Relaxed structures: P312 SrGeTeO6(11-20) on F-43m GaAs(100)

2 cells of SrGeTeO6(11-20) on 6 of GaAs(100), with [0001] along [001]; the film is strained by +4.7% and −3.4% in the plane and +0.5% along its normal. The learned potential PET-MAD placed the film on the substrate, for up to three pairs of terminations. DFT then relaxed up to 6 Å on each side of the interface, with the rest of the substrate held and the rest of the film rigid, and the same atoms of each slab alone.

The interface (48 As, 48 Ga, 16 Ge, 96 O, 16 Sr and 16 Te atoms), relaxed in r2SCAN+rVV10:
240
Lattice="3.9949 3.9949 0 -11.9848 11.9848 0 0 0 56" pbc="T T F"
Ga 0.001 -0.001 6.843
Ga -3.994 3.994 6.843
Ga -7.989 7.989 6.843
As -0.006 2.286 6.938
As -0.003 5.702 6.938
As -4.001 6.281 6.938
As -3.998 9.697 6.938
As -7.996 10.276 6.938
As -7.993 13.692 6.938
Ga 1.994 1.995 8.445
Ga -2.001 5.99 8.445
Ga 1.993 5.991 8.445
Ga -5.996 9.985 8.445
Ga -2.002 9.986 8.445
Ga -5.997 13.981 8.445
As -2 3.992 9.893
As 1.999 3.991 9.892
As -5.995 7.987 9.893
As -1.996 7.986 9.892
As -9.99 11.982 9.893
As -5.991 11.981 9.892
Ga 0 0 11.3
Ga -3.995 3.995 11.3
Ga 0 3.995 11.3
Ga -7.99 7.99 11.3
Ga -3.995 7.99 11.3
Ga -7.99 11.985 11.3
As 0 1.998 12.713
As -3.995 5.992 12.713
As 0 5.992 12.713
As -7.99 9.987 12.713
As -3.995 9.987 12.713
As -7.99 13.982 12.713
Ga -1.997 1.998 14.125
Ga 1.997 1.997 14.125
Ga -5.992 5.992 14.125
Ga -1.997 5.992 14.125
Ga -9.987 9.987 14.125
Ga -5.992 9.987 14.125
As -1.997 3.995 15.538
As 1.997 3.995 15.538
As -5.992 7.99 15.538
As -1.997 7.99 15.538
As -9.987 11.985 15.538
As -5.992 11.985 15.538
Ga 0 0 16.95
Ga -3.995 3.995 16.95
Ga 0 3.995 16.95
Ga -7.99 7.99 16.95
Ga -3.995 7.99 16.95
Ga -7.99 11.985 16.95
As 0 1.998 18.363
As -3.995 5.992 18.363
As 0 5.992 18.363
As -7.99 9.987 18.363
As -3.995 9.987 18.363
As -7.99 13.982 18.363
Ga -1.997 1.998 19.775
Ga 1.998 1.998 19.775
Ga -5.992 5.992 19.775
Ga -1.997 5.992 19.775
Ga -9.987 9.987 19.775
Ga -5.992 9.987 19.775
As -1.997 3.995 21.187
As 1.997 3.995 21.187
As -5.992 7.99 21.187
As -1.997 7.99 21.187
As -9.987 11.985 21.187
As -5.992 11.985 21.187
Ga -7.979 12.099 22.545
Ga 0.002 0.033 22.629
Ga -4.002 7.859 22.602
Ga -0.012 7.943 22.649
Ga -7.988 7.988 22.57
Ga 0.014 4.001 22.656
As -7.935 10.078 23.819
As -4.056 9.905 23.877
As -7.908 14.014 24.032
As 0.08 2.003 24.072
As -4.073 5.923 24.139
As -0.056 5.983 24.12
Ga -6.023 10.028 25.297
Ga -9.803 10.125 25.323
Ga -2.208 9.893 25.449
Ga -1.947 2.026 25.48
Ga -9.847 13.876 25.548
Ga -2.053 5.854 25.661
As -6.707 8.04 26.614
As -5.413 12.061 26.592
As 2.181 3.98 26.775
As -2.655 7.937 26.876
As -9.647 11.88 26.989
As -2.121 3.852 27.092
Ga 0.137 3.99 28.07
Ga -7.366 12.169 28.13
Ga -4.869 7.902 28.201
O -4.763 6.331 29.116
O -0.178 5.519 29.168
O -4.649 9.249 29.443
O -6.668 10.956 29.371
O -8.233 13.151 29.44
O 0.972 3.299 29.704
Te -8.769 15.031 29.943
Te -2.358 9.333 30.02
Ge -5.112 10.814 30.234
Sr -2.72 5.245 30.3
Ge 1.009 5.091 30.412
O -3.21 11.016 30.417
O 2.758 4.98 30.634
Sr -8.82 11.055 30.749
O -5.077 12.588 31.007
O 1.04 6.849 31.233
O -11.201 11.218 31.186
O -4.996 5.374 31.427
O -9.429 14.27 31.638
O -3.313 8.487 31.671
O 0.143 4.565 31.927
O -5.785 10.377 31.893
O -1.59 6.565 32.102
O -7.599 12.445 32.232
Sr 0.155 2.09 32.501
Sr -5.58 8.034 32.691
Ge -7.849 14.269 32.692
Te 0.157 6.271 32.849
Ge -1.853 8.324 32.753
Te -5.793 12.153 32.754
O -9.958 10.03 33.212
O -0.1 8.039 33.479
O -4.138 12.028 33.688
O -7.937 15.836 33.716
O 1.821 6.078 33.761
O -1.946 9.878 33.79
O -2.778 7.568 34.271
O -8.698 13.555 34.284
O -0.51 5.395 34.42
O -6.461 11.38 34.39
O 1.329 3.433 34.715
O -4.663 9.426 34.715
Te 3.156 3.183 35.324
Sr -2.843 5.182 35.316
Ge 1.132 5.204 35.322
Te -2.837 9.175 35.324
Sr -8.836 11.174 35.316
Ge -4.861 11.196 35.322
O 2.889 4.974 35.951
O -3.104 10.967 35.951
O 1.061 6.822 36.288
O -1.167 9.031 36.293
O -4.932 12.815 36.288
O -7.159 15.024 36.293
O 0.296 4.53 36.908
O -3.491 8.316 36.92
O -5.696 10.523 36.908
O -9.484 14.309 36.92
O -1.667 6.43 37.262
O -7.659 12.422 37.262
Sr 0.153 2.186 37.863
Te 0.16 6.179 37.872
Sr -5.839 8.178 37.863
Ge -1.864 8.2 37.87
Te -5.833 12.171 37.872
Ge -7.857 14.192 37.87
O -0.108 7.97 38.498
O -6.1 13.963 38.498
O 1.829 6.035 38.841
O -1.936 9.819 38.836
O -4.163 12.028 38.841
O -7.928 15.811 38.836
O -0.495 5.32 39.468
O -2.7 7.527 39.456
O -6.487 11.313 39.468
O -8.692 13.519 39.456
O 1.329 3.433 39.81
O -4.663 9.426 39.81
Te 3.156 3.183 40.419
Sr -2.843 5.182 40.411
Ge 1.132 5.204 40.417
Te -2.837 9.175 40.419
Sr -8.836 11.174 40.411
Ge -4.861 11.196 40.417
O 2.889 4.974 41.046
O -3.104 10.967 41.046
O 1.061 6.822 41.383
O -1.167 9.031 41.388
O -4.932 12.815 41.383
O -7.159 15.024 41.388
O 0.296 4.53 42.003
O -3.491 8.316 42.015
O -5.696 10.523 42.003
O -9.484 14.309 42.015
O -1.667 6.43 42.357
O -7.659 12.422 42.357
Sr 0.153 2.186 42.958
Te 0.16 6.179 42.967
Sr -5.839 8.178 42.958
Ge -1.864 8.2 42.965
Te -5.833 12.171 42.967
Ge -7.857 14.192 42.965
O -0.108 7.97 43.593
O -6.1 13.963 43.593
O 1.822 5.959 43.916
O -2.066 9.824 43.883
O -4.171 11.951 43.916
O -8.058 15.816 43.883
O -0.488 5.32 44.61
O -2.726 7.511 44.559
O -6.481 11.312 44.61
O -8.719 13.504 44.559
O 1.287 3.371 45.077
O -4.705 9.363 45.077
Ge 1.138 5.208 45.515
Te -2.825 9.157 45.535
Ge -4.855 11.2 45.515
Te -8.817 15.149 45.535
Sr -2.594 5.445 45.976
Sr -8.586 11.437 45.976
O 2.893 4.967 46.169
O -3.1 10.959 46.169
O -2.779 2.954 46.285
O -5.055 5.189 46.337
O -8.772 8.946 46.285
O -11.048 11.182 46.337
O 0.229 4.829 47.194
O -3.235 8.255 47.197
O -5.763 10.821 47.194
O -9.227 14.247 47.197
Sr 0.236 2.118 47.962
Te 0.565 6.581 48.031
Sr -5.756 8.11 47.962
Te -5.427 12.573 48.031
Ge -1.44 8.661 48.077
Ge -7.432 14.654 48.077
O -1.349 6.779 48.189
O -7.341 12.771 48.189
O -3.534 4.481 48.323
O -9.526 10.474 48.323
O -5.81 5.994 49.035
O -11.803 11.987 49.035
O -2.065 2.163 49.135
O -8.057 8.156 49.135

The strained slab of P312 SrGeTeO6(11-20) alone (16 Ge, 96 O, 16 Sr and 16 Te atoms), relaxed in r2SCAN+rVV10:
144
Lattice="3.9949 3.9949 0 -11.9848 11.9848 0 0 0 33.6" pbc="T T F"
O -2.783 7.431 6.824
O -8.775 13.424 6.824
O -0.614 5.186 6.916
O -6.606 11.179 6.916
O 0.901 2.906 7.623
O -5.092 8.899 7.623
O 2.593 4.71 7.797
O -3.399 10.702 7.797
Te 2.78 2.799 7.922
Ge 0.708 4.803 7.875
Te -3.212 8.791 7.922
Ge -5.285 10.796 7.875
Sr -2.746 5.109 7.954
Sr -8.738 11.101 7.954
O 1.101 6.595 8.77
O -1.471 9.11 8.759
O -4.891 12.587 8.77
O -7.463 15.102 8.759
O 0.176 4.417 9.61
O -3.589 8.119 9.65
O -5.816 10.41 9.61
O -9.582 14.112 9.65
O -1.608 6.438 9.777
O -7.6 12.43 9.777
Sr -0.078 1.965 10.009
Sr -6.07 7.958 10.009
Te 0.189 6.172 10.412
Ge -1.857 8.192 10.432
Te -5.803 12.165 10.412
Ge -7.85 14.185 10.432
O -4.022 4.045 10.873
O -10.015 10.038 10.873
O -1.975 9.819 11.339
O -7.968 15.811 11.339
O 1.829 6.065 11.386
O -4.163 12.057 11.386
O -2.621 7.516 12.026
O -8.613 13.509 12.025
O -0.48 5.417 12.053
O -6.472 11.409 12.052
O 1.338 3.429 12.366
O -4.655 9.421 12.366
Te 3.164 3.178 12.976
Sr -2.835 5.177 12.967
Ge 1.14 5.199 12.974
Te -2.828 9.17 12.976
Sr -8.827 11.17 12.967
Ge -4.852 11.191 12.974
O 2.897 4.969 13.602
O -3.095 10.962 13.602
O 1.069 6.818 13.94
O -1.158 9.027 13.945
O -4.923 12.81 13.94
O -7.151 15.019 13.945
O 0.305 4.526 14.56
O -3.483 8.312 14.572
O -5.688 10.518 14.56
O -9.475 14.304 14.572
O -1.658 6.425 14.914
O -7.651 12.417 14.914
Sr 0.161 2.181 15.515
Te 0.168 6.174 15.523
Sr -5.831 8.173 15.515
Ge -1.856 8.195 15.521
Te -5.824 12.166 15.523
Ge -7.849 14.187 15.521
O -0.099 7.966 16.15
O -6.092 13.958 16.15
O 1.838 6.03 16.492
O -1.927 9.814 16.487
O -4.155 12.023 16.492
O -7.92 15.806 16.487
O -0.487 5.315 17.119
O -2.691 7.522 17.107
O -6.479 11.308 17.119
O -8.684 13.514 17.107
O 1.338 3.429 17.461
O -4.655 9.421 17.461
Te 3.164 3.178 18.071
Sr -2.835 5.177 18.062
Ge 1.14 5.199 18.069
Te -2.828 9.17 18.071
Sr -8.827 11.17 18.062
Ge -4.852 11.191 18.069
O 2.897 4.969 18.697
O -3.095 10.962 18.697
O 1.069 6.818 19.035
O -1.158 9.027 19.04
O -4.923 12.81 19.035
O -7.151 15.019 19.04
O 0.305 4.526 19.655
O -3.483 8.312 19.667
O -5.688 10.518 19.655
O -9.475 14.304 19.667
O -1.658 6.425 20.009
O -7.651 12.417 20.009
Sr 0.161 2.181 20.61
Te 0.168 6.174 20.618
Sr -5.831 8.173 20.61
Ge -1.856 8.195 20.616
Te -5.824 12.166 20.618
Ge -7.849 14.187 20.616
O -0.099 7.966 21.245
O -6.092 13.958 21.245
O -2.057 9.819 21.534
O -8.05 15.811 21.534
O 1.83 5.954 21.567
O -4.162 11.946 21.567
O -2.718 7.506 22.21
O -8.71 13.499 22.21
O -0.48 5.315 22.262
O -6.472 11.307 22.262
O 1.296 3.366 22.728
O -4.697 9.358 22.728
Ge 1.146 5.203 23.167
Te -2.816 9.152 23.187
Ge -4.846 11.195 23.167
Te -8.809 15.145 23.187
Sr -2.585 5.44 23.628
Sr -8.578 11.432 23.628
O 2.901 4.962 23.82
O -3.091 10.954 23.82
O -2.771 2.949 23.936
O -8.763 8.941 23.936
O -5.047 5.185 23.988
O -11.039 11.177 23.988
O 0.238 4.824 24.846
O -3.226 8.25 24.849
O -5.754 10.816 24.846
O -9.219 14.242 24.849
Sr 0.244 2.113 25.613
Sr -5.748 8.105 25.613
Te 0.574 6.576 25.682
Ge -1.432 8.656 25.728
Te -5.419 12.569 25.682
Ge -7.424 14.649 25.728
O -1.34 6.774 25.84
O -7.333 12.766 25.84
O -3.526 4.476 25.975
O -9.518 10.469 25.975
O -5.802 5.99 26.687
O -11.794 11.982 26.687
O -2.056 2.158 26.786
O -8.049 8.151 26.786

The interface (48 As, 48 Ga, 16 Ge, 96 O, 16 Sr and 16 Te atoms), relaxed in r2SCAN+rVV10:
240
Lattice="3.9949 3.9949 0 -11.9848 11.9848 0 0 0 57.6" pbc="T T F"
As 0.002 5.972 7.014
As -3.993 9.967 7.014
As -7.987 13.962 7.014
Ga -1.498 5.989 8.8
Ga 1.494 5.989 8.806
Ga -5.493 9.984 8.8
Ga -2.501 9.984 8.806
Ga -9.488 13.979 8.8
Ga -6.496 13.979 8.806
As -1.998 3.994 10.126
As 1.998 3.991 10.127
As -5.993 7.989 10.126
As -1.997 7.986 10.127
As -9.988 11.984 10.126
As -5.991 11.981 10.127
Ga 0 0.022 11.559
Ga -3.995 4.017 11.559
Ga -0.001 3.974 11.558
Ga -7.99 8.011 11.559
Ga -3.996 7.969 11.558
Ga -7.991 11.964 11.558
As 0 1.998 12.974
As -3.995 5.992 12.974
As 0 5.992 12.974
As -7.99 9.987 12.974
As -3.995 9.987 12.974
As -7.99 13.982 12.974
Ga -1.997 1.998 14.386
Ga 1.997 1.997 14.386
Ga -5.992 5.992 14.386
Ga -1.997 5.992 14.386
Ga -9.987 9.987 14.386
Ga -5.992 9.987 14.386
As -1.997 3.995 15.799
As 1.997 3.995 15.799
As -5.992 7.99 15.799
As -1.997 7.99 15.799
As -9.987 11.985 15.799
As -5.992 11.985 15.799
Ga 0 0 17.211
Ga -3.995 3.995 17.211
Ga 0 3.995 17.211
Ga -7.99 7.99 17.211
Ga -3.995 7.99 17.211
Ga -7.99 11.985 17.211
As 0 1.998 18.624
As -3.995 5.992 18.624
As 0 5.992 18.624
As -7.99 9.987 18.624
As -3.995 9.987 18.624
As -7.99 13.982 18.624
Ga -1.997 1.998 20.036
Ga 1.998 1.998 20.036
Ga -5.992 5.992 20.036
Ga -1.997 5.992 20.036
Ga -9.987 9.987 20.036
Ga -5.992 9.987 20.036
As -1.997 3.995 21.448
As 1.997 3.995 21.448
As -5.992 7.99 21.448
As -1.997 7.99 21.448
As -9.987 11.985 21.448
As -5.992 11.985 21.448
Ga 0 0 22.861
Ga -3.995 3.995 22.861
Ga 0 3.995 22.861
Ga -7.99 7.99 22.861
Ga -3.995 7.99 22.861
Ga -7.99 11.985 22.861
As -0.027 1.993 24.228
As 0.076 6.006 24.236
As -4.027 5.991 24.287
As -7.967 9.997 24.299
As -4.038 9.988 24.282
As -8.01 13.964 24.309
Ga -1.936 6.078 25.551
Ga -1.953 1.964 25.717
Ga 1.898 2 25.681
Ga -9.962 10.013 25.71
Ga -2.067 10.027 25.701
Ga -5.99 10.021 25.78
As -1.819 4.082 26.92
As -1.979 7.992 27.051
As -10.25 11.995 27.097
As 1.999 3.95 27.2
As -6.095 7.999 27.212
As -5.979 12.03 27.206
Ga -4.014 7.382 28.241
Ga 0.162 7.777 28.226
Ga -8.196 12.609 28.219
As -0.03 3.6 28.551
Ga -8.062 15.043 28.648
Ga -8.049 8.436 28.747
Ga 0.544 5.823 29.599
As -7.825 10.696 29.614
As -3.78 5.623 29.848
O -8.144 15.401 30.449
O -1.435 9.403 30.582
O -9.376 10.062 30.63
O -3.95 11.803 30.607
O 2.089 5.556 30.784
O 0.112 6.929 31.096
Te 0.119 1.304 31.296
Te -5.882 7.38 31.406
Ge -8.126 9.359 31.749
Sr -7.904 13.364 31.832
Ge -2.281 3.026 31.918
Sr -2.065 7.358 31.993
O -0.482 3.1 32.121
O -6.425 9.069 32.309
O -2.356 4.812 32.583
O -4.4 7.33 32.708
O -10.297 13.322 32.672
O -8.078 10.993 32.76
O 3.367 4.473 32.938
O -2.698 10.398 32.919
O -5.095 12.691 33.173
O 1.035 6.542 33.539
O -6.839 14.643 33.554
O -0.894 8.582 33.66
Sr 1.018 4.132 34.079
Ge -5.158 6.393 34.129
Sr -5.085 10.276 34.137
Ge -11.105 12.437 34.094
Te -3.101 4.342 34.294
Te -9.083 10.364 34.258
O -3.346 6.168 34.801
O -9.362 12.132 34.897
O -5.288 7.958 35.148
O 0.731 1.975 35.164
O -1.441 4.222 35.217
O -7.447 10.156 35.225
O -2.071 9.663 35.678
O -8.056 15.665 35.658
O -5.773 13.414 35.791
O 0.212 7.517 35.886
O 2.037 5.516 36.147
O -3.955 11.509 36.147
Sr -2.135 7.265 36.748
Sr -8.128 13.258 36.748
Te -0.131 1.271 36.757
Ge -2.155 3.292 36.755
Te -6.124 7.263 36.757
Ge -8.148 9.284 36.755
O -0.398 3.062 37.383
O -6.391 9.055 37.383
O -2.226 4.91 37.721
O -4.454 7.12 37.726
O -8.219 10.903 37.721
O -10.446 13.112 37.726
O 1.004 6.614 38.341
O -4.988 12.606 38.341
O 3.209 4.407 38.353
O -2.783 10.399 38.353
O -0.959 8.513 38.695
O -6.951 14.505 38.695
Te -3.127 4.267 39.304
Sr 0.861 4.269 39.296
Ge -5.152 6.288 39.302
Te -9.12 10.259 39.304
Sr -5.131 10.261 39.296
Ge -11.144 12.28 39.302
O -3.395 6.059 39.931
O -9.387 12.051 39.931
O 0.77 1.914 40.268
O -1.458 4.123 40.274
O -5.223 7.907 40.268
O -7.45 10.116 40.274
O 0.213 7.403 40.9
O -1.992 9.61 40.888
O -5.779 13.396 40.9
O -7.984 15.602 40.888
O 2.037 5.516 41.242
O -3.955 11.509 41.242
Ge -2.155 3.292 41.85
Sr -2.135 7.265 41.843
Ge -8.148 9.284 41.85
Sr -8.128 13.258 41.843
Te -0.131 1.271 41.852
Te -6.124 7.263 41.852
O -0.398 3.062 42.478
O -6.391 9.055 42.478
O -2.226 4.91 42.816
O -4.454 7.12 42.821
O -8.219 10.903 42.816
O -10.446 13.112 42.821
O 3.209 4.407 43.448
O 1.004 6.614 43.436
O -2.783 10.399 43.448
O -4.988 12.606 43.436
O -0.959 8.513 43.79
O -6.951 14.505 43.79
Te -3.127 4.267 44.399
Sr 0.861 4.269 44.391
Ge -5.152 6.288 44.397
Te -9.12 10.259 44.399
Sr -5.131 10.261 44.391
Ge -11.144 12.28 44.397
O -3.395 6.059 45.026
O -9.387 12.051 45.026
O 0.64 1.92 45.315
O -1.465 4.047 45.348
O -5.353 7.912 45.315
O -7.458 10.039 45.348
O 0.22 7.403 46.043
O -2.018 9.594 45.991
O -5.773 13.395 46.043
O -8.011 15.587 45.991
O 1.995 5.454 46.51
O -3.997 11.446 46.51
Ge -2.149 3.296 46.948
Ge -8.142 9.288 46.948
Te -0.119 1.253 46.968
Te -6.112 7.245 46.968
Sr -1.886 7.528 47.409
Sr -7.878 13.52 47.409
O -0.394 3.055 47.601
O -6.387 9.047 47.601
O -2.071 5.037 47.718
O -8.064 11.029 47.718
O -4.347 7.272 47.769
O -10.34 13.265 47.769
O 3.466 4.345 48.63
O 0.937 6.912 48.627
O -2.527 10.338 48.63
O -5.055 12.904 48.627
Sr 0.944 4.201 49.395
Sr -5.049 10.193 49.395
Te -2.722 4.669 49.463
Ge -4.727 6.75 49.509
Te -8.714 10.662 49.463
Ge -10.719 12.742 49.509
O -4.636 4.867 49.621
O -10.628 10.859 49.621
O -2.826 6.564 49.756
O -8.818 12.557 49.756
O 0.89 2.085 50.468
O -5.102 8.078 50.468
O -1.357 4.246 50.567
O -7.349 10.239 50.567
